Relaxed surfaces of Mg2CrRh5B2 (P4/mbm)

Miller indices refer to the conventional cell with roughly a = 9.3 Å, c = 2.8 Å. A slab's termination, or an adsorbate's site, needn't be the most stable one. Unless it was free, the lattice is the bulk crystal's, which may come from another functional.

A (110) slab with O added as an adsorbate (16 B, 8 Cr, 16 Mg, 1 O and 40 Rh atoms), relaxed in r2SCAN with the first 54 atoms held:
81
Lattice="5.7945 0 0 0 13.2919 0 0 0 27.6319" pbc="T T F"
Cr 0 6.664 5.828
Cr 2.897 6.664 5.828
Rh 1.449 4.751 7.04
Rh 4.346 4.751 7.04
Mg 0 9.893 7.033
Mg 2.897 9.893 7.033
Rh 1.449 1.809 7.139
Rh 4.346 1.809 7.139
B 0 3.26 7.281
B 2.897 3.26 7.281
Rh 1.449 7.596 7.848
Rh 4.346 7.596 7.848
Rh 1.449 12.43 7.844
Rh 4.346 12.43 7.844
B 0 11.68 9.116
B 2.897 11.68 9.116
B 0 8.31 9.213
B 2.897 8.31 9.213
Rh 1.449 3.313 9.302
Rh 4.346 3.313 9.302
Mg 0 5.671 9.307
Mg 2.897 5.671 9.307
Rh 1.449 9.99 9.258
Rh 4.346 9.99 9.258
Mg 0 0.989 9.391
Mg 2.897 0.989 9.391
Rh 1.449 7.655 10.667
Rh 4.346 7.655 10.667
Rh 1.449 12.298 10.653
Rh 4.346 12.298 10.653
B 0 3.328 10.845
B 2.897 3.328 10.845
Rh 1.449 1.932 11.65
Rh 4.346 1.932 11.65
Rh 1.449 4.729 11.625
Rh 4.346 4.729 11.625
Mg 0 9.983 11.588
Mg 2.897 9.983 11.588
Cr 0 6.638 12.575
Cr 2.897 6.638 12.575
Cr 0 13.284 12.557
Cr 2.897 13.284 12.557
Mg 0 3.337 13.543
Mg 2.897 3.337 13.543
Rh 1.449 8.578 13.482
Rh 4.346 8.578 13.482
Rh 1.449 11.375 13.507
Rh 4.346 11.375 13.507
B 0 9.974 14.287
B 2.897 9.974 14.287
Rh 1.449 1.009 14.465
Rh 4.346 1.009 14.465
Rh 1.449 5.652 14.479
Rh 4.346 5.652 14.479
Mg 0 7.636 15.735
Mg 2.897 7.636 15.735
Rh 1.449 9.96 15.822
Rh 4.346 9.965 15.829
Mg 2.9 12.318 15.819
Mg 5.792 12.318 15.819
B 2.9 1.658 15.931
B 5.791 1.658 15.931
Rh 1.449 3.338 15.87
Rh 4.346 3.336 15.868
B 0.001 5.035 16.009
B 2.897 5.035 16.009
Rh 1.449 0.926 17.276
Rh 4.346 0.942 17.322
Rh 1.449 5.777 17.29
Rh 4.346 5.777 17.288
B 0 9.911 17.83
B 2.897 9.911 17.83
Rh 1.449 8.454 17.982
Rh 4.346 8.463 17.988
Rh 1.449 11.402 18.049
Mg 2.901 3.257 18.079
Mg 5.791 3.257 18.079
Rh 4.346 11.426 18.089
Cr 0.012 13.268 19.364
Cr 2.886 13.268 19.364
O 1.449 0.125 20.43

A (110) slab with CO added as an adsorbate (16 B, 1 C, 8 Cr, 16 Mg, 1 O and 40 Rh atoms), relaxed in r2SCAN with the first 54 atoms held:
82
Lattice="5.7945 0 0 0 13.2919 0 0 0 27.6319" pbc="T T F"
Cr 0 6.664 5.828
Cr 2.897 6.664 5.828
Rh 1.449 4.751 7.04
Rh 4.346 4.751 7.04
Mg 0 9.893 7.033
Mg 2.897 9.893 7.033
Rh 1.449 1.809 7.139
Rh 4.346 1.809 7.139
B 0 3.26 7.281
B 2.897 3.26 7.281
Rh 1.449 7.596 7.848
Rh 4.346 7.596 7.848
Rh 1.449 12.43 7.844
Rh 4.346 12.43 7.844
B 0 11.68 9.116
B 2.897 11.68 9.116
B 0 8.31 9.213
B 2.897 8.31 9.213
Rh 1.449 3.313 9.302
Rh 4.346 3.313 9.302
Mg 0 5.671 9.307
Mg 2.897 5.671 9.307
Rh 1.449 9.99 9.258
Rh 4.346 9.99 9.258
Mg 0 0.989 9.391
Mg 2.897 0.989 9.391
Rh 1.449 7.655 10.667
Rh 4.346 7.655 10.667
Rh 1.449 12.298 10.653
Rh 4.346 12.298 10.653
B 0 3.328 10.845
B 2.897 3.328 10.845
Rh 1.449 1.932 11.65
Rh 4.346 1.932 11.65
Rh 1.449 4.729 11.625
Rh 4.346 4.729 11.625
Mg 0 9.983 11.588
Mg 2.897 9.983 11.588
Cr 0 6.638 12.575
Cr 2.897 6.638 12.575
Cr 0 13.284 12.557
Cr 2.897 13.284 12.557
Mg 0 3.337 13.543
Mg 2.897 3.337 13.543
Rh 1.449 8.578 13.482
Rh 4.346 8.578 13.482
Rh 1.449 11.375 13.507
Rh 4.346 11.375 13.507
B 0 9.974 14.287
B 2.897 9.974 14.287
Rh 1.449 1.009 14.465
Rh 4.346 1.009 14.465
Rh 1.449 5.652 14.479
Rh 4.346 5.652 14.479
Mg 2.899 7.644 15.718
Mg 5.792 7.644 15.717
Rh 1.449 9.956 15.827
Rh 4.346 9.961 15.831
Mg 2.903 12.304 15.814
Mg 5.789 12.305 15.814
B 2.914 1.676 15.904
B 5.778 1.676 15.904
Rh 1.449 3.344 15.898
Rh 4.346 3.34 15.924
B 2.903 5.039 16.008
B 5.789 5.039 16.008
Rh 1.449 0.923 17.266
Rh 4.346 0.927 17.286
Rh 1.449 5.833 17.256
Rh 4.346 5.801 17.3
B 2.904 9.887 17.857
B 5.788 9.887 17.857
Rh 1.449 8.44 17.984
Rh 4.346 8.434 17.984
Rh 1.449 11.358 18.099
Rh 4.346 11.393 18.104
Mg 0.012 3.432 18.165
Mg 2.886 3.431 18.164
C 1.449 1.476 19.22
Cr 0.027 13.262 19.298
Cr 2.87 13.261 19.298
O 1.45 2.741 19.53

A (110) slab (16 B, 8 Cr, 16 Mg and 40 Rh atoms), relaxed in r2SCAN with the first 54 atoms held:
80
Lattice="5.7945 0 0 0 13.2919 0 0 0 27.6319" pbc="T T F"
Cr 0 6.664 5.828
Cr 2.897 6.664 5.828
Rh 1.449 4.751 7.04
Rh 4.346 4.751 7.04
Mg 0 9.893 7.033
Mg 2.897 9.893 7.033
Rh 1.449 1.809 7.139
Rh 4.346 1.809 7.139
B 0 3.26 7.281
B 2.897 3.26 7.281
Rh 1.449 7.596 7.848
Rh 4.346 7.596 7.848
Rh 1.449 12.43 7.844
Rh 4.346 12.43 7.844
B 0 11.68 9.116
B 2.897 11.68 9.116
B 0 8.31 9.213
B 2.897 8.31 9.213
Rh 1.449 3.313 9.302
Rh 4.346 3.313 9.302
Mg 0 5.671 9.307
Mg 2.897 5.671 9.307
Rh 1.449 9.99 9.258
Rh 4.346 9.99 9.258
Mg 0 0.989 9.391
Mg 2.897 0.989 9.391
Rh 1.449 7.655 10.667
Rh 4.346 7.655 10.667
Rh 1.449 12.298 10.653
Rh 4.346 12.298 10.653
B 0 3.328 10.845
B 2.897 3.328 10.845
Rh 1.449 1.932 11.65
Rh 4.346 1.932 11.65
Rh 1.449 4.729 11.625
Rh 4.346 4.729 11.625
Mg 0 9.983 11.588
Mg 2.897 9.983 11.588
Cr 0 6.638 12.575
Cr 2.897 6.638 12.575
Cr 0 13.284 12.557
Cr 2.897 13.284 12.557
Mg 0 3.337 13.543
Mg 2.897 3.337 13.543
Rh 1.449 8.578 13.482
Rh 4.346 8.578 13.482
Rh 1.449 11.375 13.507
Rh 4.346 11.375 13.507
B 0 9.974 14.287
B 2.897 9.974 14.287
Rh 1.449 1.009 14.465
Rh 4.346 1.009 14.465
Rh 1.449 5.652 14.479
Rh 4.346 5.652 14.479
Mg 0 7.635 15.73
Mg 2.897 7.635 15.73
Rh 1.449 9.957 15.828
Rh 4.346 9.957 15.829
Mg 0 12.316 15.827
Mg 2.897 12.316 15.827
B 0 1.665 15.917
B 2.897 1.665 15.917
Rh 1.449 3.345 15.876
Rh 4.346 3.345 15.876
B 0 5.034 16.014
B 2.897 5.034 16.015
Rh 1.449 0.953 17.286
Rh 4.346 0.953 17.286
Rh 1.449 5.787 17.289
Rh 4.346 5.787 17.288
B 0 9.91 17.849
B 2.897 9.91 17.849
Rh 1.449 8.449 17.983
Rh 4.346 8.449 17.984
Mg 0.001 3.249 18.098
Mg 2.898 3.247 18.097
Rh 1.449 11.397 18.089
Rh 4.346 11.397 18.089
Cr 0 0.014 19.298
Cr 2.897 0.014 19.298
